Relaxed structures: CaSiN2

In CaSiN2, one N atom in 16 (site 1 of 2) was replaced by C, O or P. All runs used one cell of 32 atoms, in which the atoms and the lattice relaxed.

CaSiN2 (Pna21), relaxed in r2SCAN:
{"group": "Pna2_1", "cell": {"a": 5.262, "b": 7.294, "c": 5.164}, "sites": [["Ca", "4a", 0.0645, 0.3788, 0.987], ["N", "4a", 0.0138, 0.9273, 0.3424], ["N", "4a", 0.1232, 0.3224, 0.4527], ["Si", "4a", 0.0567, 0.8744, 0.0151]]}

CaSiN2 (Pna21), relaxed in PBEsol:
{"group": "Pna2_1", "cell": {"a": 5.26, "b": 7.283, "c": 5.151}, "sites": [["Ca", "4a", 0.066, 0.1212, 0.9869], ["N", "4a", 0.0142, 0.5747, 0.3444], ["N", "4a", 0.121, 0.1759, 0.451], ["Si", "4a", 0.0575, 0.6257, 0.0148]]}

CaSiN2 (Pna21), relaxed in r2SCAN+D3(BJ)-ATM:
{"group": "Pna2_1", "cell": {"a": 5.228, "b": 7.301, "c": 5.14}, "sites": [["Ca", "4a", 0.0603, 0.1215, 0.9867], ["N", "4a", 0.0141, 0.5732, 0.3436], ["N", "4a", 0.1224, 0.1775, 0.4518], ["Si", "4a", 0.0564, 0.6256, 0.015]]}

C substituting for N (site 1 of 2) in CaSiN2 (Pna21), 1 in 16, spin-polarized, relaxed in r2SCAN:
32
Lattice="-5.2705 0.0098 -5.1985 5.3301 0.0313 -5.2594 0.0149 -7.235 -5.1997" pbc="T T T"
N 0.723 -5.934 -13.246
Si -0.266 -4.535 -12.893
N -2.776 -6.737 -11.262
N 2.719 -6.651 -11.291
N -0.065 -4.167 -11.2
N -0.579 -1.255 -10.681
Ca 0.482 -6.375 -10.496
Ca -2.285 -4.478 -10.503
Ca 3.161 -4.438 -10.47
Si 0.347 -2.706 -10.354
N 0.095 -3.056 -8.661
N 0.675 -5.937 -8.129
N -1.972 -4.869 -8.078
N 3.316 -4.895 -8.02
Ca 2.299 -2.713 -7.926
Ca -0.312 -0.838 -7.93
Si 2.343 -6.322 -7.753
Si -0.272 -4.512 -7.785
Ca -2.906 -2.67 -7.813
Si -2.901 -6.303 -7.718
N 0.002 -4.131 -6.108
N 2.015 -2.263 -5.552
N -0.676 -1.27 -5.527
N -3.286 -2.373 -5.401
Ca 0.356 -6.337 -5.225
Si 0.337 -2.667 -5.218
Si 3.011 -0.873 -5.18
Si -2.353 -0.907 -5.133
N 2.76 -0.485 -3.494
C 0.11 -3.1 -3.445
N -2.558 -0.505 -3.443
Ca -0.364 -0.811 -2.616

C substituting for N (site 1 of 2) in CaSiN2 (Pna21), 1 in 16, spin-polarized, relaxed in PBEsol:
32
Lattice="-5.2705 0.0098 -5.1882 5.3247 0.0286 -5.2435 0.0141 -7.2257 -5.1885" pbc="T T T"
N 0.707 -5.941 -13.218
Si -0.275 -4.529 -12.866
N 2.709 -6.63 -11.25
N -2.776 -6.712 -11.225
N -0.073 -4.174 -11.165
N -0.571 -1.24 -10.66
Ca 0.481 -6.364 -10.475
Ca -2.283 -4.473 -10.478
Ca 3.162 -4.433 -10.443
Si 0.348 -2.701 -10.333
N 0.1 -3.041 -8.632
N 0.662 -5.943 -8.119
N -1.983 -4.852 -8.069
N 3.302 -4.879 -8.011
Ca 2.294 -2.711 -7.907
Ca -0.325 -0.843 -7.91
Si -0.278 -4.508 -7.77
Ca -2.928 -2.676 -7.8
Si -2.906 -6.295 -7.701
Si 2.335 -6.315 -7.734
N -0.001 -4.141 -6.086
N 2.024 -2.275 -5.543
N -0.665 -1.257 -5.521
N -3.275 -2.38 -5.402
Ca 0.363 -6.329 -5.211
Si 0.339 -2.667 -5.204
Si 3.012 -0.874 -5.163
Si -2.348 -0.907 -5.123
N 2.758 -0.504 -3.469
C 0.102 -3.083 -3.432
N -2.557 -0.518 -3.425
Ca -0.371 -0.812 -2.611

C substituting for N (site 1 of 2) in CaSiN2 (Pna21), 1 in 16, spin-polarized, relaxed in r2SCAN+D3(BJ)-ATM:
32
Lattice="-5.2331 0.0104 -5.172 5.2965 0.032 -5.2368 0.0169 -7.2447 -5.1744" pbc="T T T"
N 0.718 -5.941 -13.188
Si -0.26 -4.539 -12.832
N -2.756 -6.742 -11.199
N 2.703 -6.654 -11.23
N -0.065 -4.172 -11.142
N -0.566 -1.254 -10.635
Ca -2.289 -4.484 -10.453
Ca 0.463 -6.377 -10.449
Ca 3.127 -4.444 -10.422
Si 0.346 -2.708 -10.307
N 0.096 -3.057 -8.615
N 0.667 -5.947 -8.093
N -1.961 -4.875 -8.042
N 3.29 -4.901 -7.987
Ca 2.305 -2.715 -7.892
Ca -0.285 -0.84 -7.896
Ca -2.856 -2.671 -7.775
Si -2.877 -6.312 -7.679
Si 2.331 -6.331 -7.716
Si -0.267 -4.518 -7.749
N 0.006 -4.138 -6.074
N 2.008 -2.265 -5.532
N -0.665 -1.268 -5.504
N -3.258 -2.376 -5.376
Ca 0.333 -6.343 -5.204
Si 0.335 -2.669 -5.195
Si 2.991 -0.872 -5.157
Si -2.337 -0.906 -5.106
N 2.744 -0.488 -3.472
C 0.119 -3.106 -3.424
N -2.538 -0.51 -3.416
Ca -0.334 -0.822 -2.61

O substituting for N (site 1 of 2) in CaSiN2 (Pna21), 1 in 16, relaxed in r2SCAN:
32
Lattice="-5.419 -0.0155 -5.2108 5.3865 -0.037 -5.1775 -0.0018 -7.1455 -5.2308" pbc="T T T"
N 0.653 -5.919 -13.302
Si -0.363 -4.582 -12.946
N -2.679 -6.62 -11.263
N -0.029 -4.057 -11.347
N 2.522 -6.697 -11.241
Ca 0.401 -6.295 -10.455
Ca 3.086 -4.491 -10.507
Ca -2.171 -4.428 -10.431
Si 0.299 -2.668 -10.346
N -0.01 -3.119 -8.692
N 3.383 -4.825 -8.09
N 0.68 -5.903 -8.001
N -2.047 -4.87 -8.012
Ca -3.197 -2.756 -7.867
Ca -0.505 -0.896 -7.854
Ca 2.134 -2.763 -7.839
Si -3.052 -6.274 -7.743
Si 2.393 -6.248 -7.727
Si -0.358 -4.513 -7.726
N -0.102 -4.087 -6.048
N 2.021 -2.373 -5.354
N -3.391 -2.285 -5.449
N 4.689 -1.268 -5.431
Ca 0.515 -6.305 -5.326
N -0.672 -1.295 -5.342
Si 0.333 -2.682 -5.19
Si -2.377 -0.911 -5.103
Si 2.993 -0.929 -5.088
O 0.095 -3.128 -3.506
N -2.647 -0.538 -3.425
N 2.743 -0.536 -3.406
Ca -0.464 -0.88 -2.679

O substituting for N (site 1 of 2) in CaSiN2 (Pna21), 1 in 16, relaxed in PBEsol:
32
Lattice="-5.4203 -0.0143 -5.1961 5.3885 -0.0361 -5.1636 -0.0012 -7.1308 -5.2151" pbc="T T T"
N 0.646 -5.92 -13.277
Si -0.368 -4.575 -12.909
N -0.03 -4.065 -11.3
N 2.523 -6.667 -11.199
N -2.683 -6.59 -11.221
Ca 3.092 -4.48 -10.479
Ca 0.41 -6.281 -10.424
Ca -2.166 -4.419 -10.403
Si 0.305 -2.66 -10.315
N -0.006 -3.093 -8.651
N 3.373 -4.803 -8.078
N 0.669 -5.901 -7.987
N -2.059 -4.845 -7.999
Ca -3.201 -2.751 -7.846
Ca 2.134 -2.756 -7.819
Ca -0.515 -0.889 -7.831
Si -3.056 -6.26 -7.722
Si 2.387 -6.232 -7.707
Si -0.362 -4.503 -7.703
N -0.107 -4.096 -6.016
N 2.034 -2.381 -5.352
N -3.383 -2.291 -5.444
N 4.7 -1.253 -5.425
Ca 0.52 -6.292 -5.312
N -0.661 -1.279 -5.339
Si 0.338 -2.675 -5.178
Si -2.372 -0.909 -5.092
Si 2.998 -0.929 -5.076
O 0.097 -3.104 -3.482
N -2.638 -0.551 -3.404
N 2.74 -0.551 -3.386
Ca -0.464 -0.877 -2.672

O substituting for N (site 1 of 2) in CaSiN2 (Pna21), 1 in 16, relaxed in r2SCAN+D3(BJ)-ATM:
32
Lattice="-5.3958 -0.0158 -5.1935 5.3611 -0.0377 -5.1579 -0.0027 -7.1402 -5.2129" pbc="T T T"
N 0.644 -5.92 -13.259
Si -0.364 -4.58 -12.904
N -0.026 -4.054 -11.309
N 2.506 -6.689 -11.195
N -2.669 -6.611 -11.218
Ca 3.06 -4.488 -10.468
Ca 0.384 -6.288 -10.421
Ca -2.167 -4.425 -10.395
Si 0.297 -2.665 -10.311
N -0.016 -3.116 -8.662
N 3.362 -4.821 -8.063
N 0.671 -5.9 -7.976
N -2.045 -4.867 -7.987
Ca -3.179 -2.757 -7.839
Ca 2.128 -2.761 -7.81
Ca -0.498 -0.899 -7.826
Si -3.04 -6.272 -7.715
Si 2.379 -6.244 -7.698
Si -0.36 -4.51 -7.701
N -0.104 -4.085 -6.026
N -3.371 -2.284 -5.43
N 4.671 -1.264 -5.413
Ca 0.502 -6.296 -5.309
N 2.018 -2.374 -5.337
N -0.664 -1.292 -5.329
Si 0.331 -2.68 -5.175
Si -2.364 -0.91 -5.084
Si 2.978 -0.928 -5.068
O 0.091 -3.124 -3.495
N -2.63 -0.543 -3.406
N 2.726 -0.541 -3.386
Ca -0.446 -0.884 -2.672

P substituting for N (site 1 of 2) in CaSiN2 (Pna21), 1 in 16, relaxed in r2SCAN:
32
Lattice="-5.1768 0.049 -5.2437 5.3622 0.1076 -5.4334 0.0526 -7.2583 -5.2292" pbc="T T T"
N 0.862 -5.932 -13.315
Si -0.153 -4.6 -12.928
N 3.03 -6.599 -11.556
N -2.901 -6.824 -11.472
N 0.03 -4.176 -11.269
N -0.424 -1.212 -10.759
Ca 0.651 -6.488 -10.654
Ca -2.267 -4.395 -10.684
Ca 3.262 -4.385 -10.632
Si 0.466 -2.688 -10.469
N 0.22 -3.02 -8.765
N 0.739 -5.884 -8.393
N -1.906 -4.8 -8.177
Ca 2.525 -2.6 -8.19
Ca -0.149 -0.783 -8.2
N 3.358 -4.946 -8.057
Si 2.34 -6.35 -7.905
Si -0.174 -4.492 -7.937
Si -2.775 -6.259 -7.784
Ca -2.556 -2.511 -7.729
N 0.087 -4.156 -6.222
N 2.012 -2.088 -5.896
N -0.741 -1.259 -5.93
Si 0.372 -2.567 -5.569
N -3.208 -2.417 -5.354
Si 3.084 -0.818 -5.35
Si -2.337 -0.875 -5.249
Ca 0.37 -6.307 -5.054
N 2.783 -0.418 -3.688
N -2.474 -0.375 -3.581
P 0.054 -2.917 -3.397
Ca -0.407 -0.514 -2.326

P substituting for N (site 1 of 2) in CaSiN2 (Pna21), 1 in 16, relaxed in PBEsol:
32
Lattice="-5.1693 0.0479 -5.2254 5.3626 0.1038 -5.4225 0.0583 -7.2467 -5.218" pbc="T T T"
N 0.861 -5.935 -13.289
Si -0.149 -4.593 -12.901
N 3.033 -6.579 -11.517
N -2.876 -6.793 -11.426
N 0.032 -4.182 -11.231
Ca -2.25 -4.396 -10.659
N -0.398 -1.194 -10.733
Ca 0.666 -6.472 -10.635
Ca 3.29 -4.378 -10.594
Si 0.481 -2.684 -10.446
N 0.235 -3.007 -8.734
N 0.733 -5.892 -8.382
N -1.909 -4.782 -8.167
Ca 2.524 -2.598 -8.171
Ca -0.153 -0.786 -8.177
N 3.349 -4.926 -8.057
Si 2.342 -6.342 -7.887
Si -0.171 -4.489 -7.919
Si -2.772 -6.247 -7.761
Ca -2.572 -2.519 -7.713
N 0.096 -4.17 -6.196
N 2.038 -2.111 -5.882
N -0.72 -1.247 -5.92
Si 0.385 -2.568 -5.558
N -3.187 -2.424 -5.351
Si 3.091 -0.821 -5.334
Si -2.32 -0.876 -5.231
Ca 0.389 -6.302 -5.044
N 2.782 -0.438 -3.666
N -2.473 -0.39 -3.555
P 0.034 -2.897 -3.387
Ca -0.423 -0.509 -2.324

P substituting for N (site 1 of 2) in CaSiN2 (Pna21), 1 in 16, relaxed in r2SCAN+D3(BJ)-ATM:
32
Lattice="-5.1491 0.0482 -5.2207 5.3346 0.106 -5.4107 0.0535 -7.2576 -5.2085" pbc="T T T"
N 0.856 -5.935 -13.261
Si -0.15 -4.6 -12.876
N 3.019 -6.597 -11.503
N -2.888 -6.815 -11.417
N 0.032 -4.181 -11.218
N -0.418 -1.214 -10.715
Ca 0.637 -6.49 -10.615
Ca -2.267 -4.397 -10.634
Ca 3.225 -4.389 -10.585
Si 0.464 -2.69 -10.427
N 0.22 -3.021 -8.725
N 0.734 -5.885 -8.363
Ca 2.524 -2.601 -8.155
Ca -0.127 -0.787 -8.168
N -1.9 -4.802 -8.15
N 3.339 -4.943 -8.032
Si 2.331 -6.349 -7.873
Si -0.174 -4.495 -7.906
Si -2.757 -6.261 -7.752
Ca -2.518 -2.513 -7.696
N 0.08 -4.157 -6.193
N 2.003 -2.089 -5.875
N -0.737 -1.257 -5.91
Si 0.367 -2.567 -5.546
N -3.188 -2.416 -5.335
Si 3.067 -0.82 -5.326
Si -2.327 -0.872 -5.225
Ca 0.345 -6.299 -5.036
N 2.771 -0.421 -3.666
N -2.458 -0.382 -3.558
P 0.068 -2.917 -3.379
Ca -0.388 -0.521 -2.316
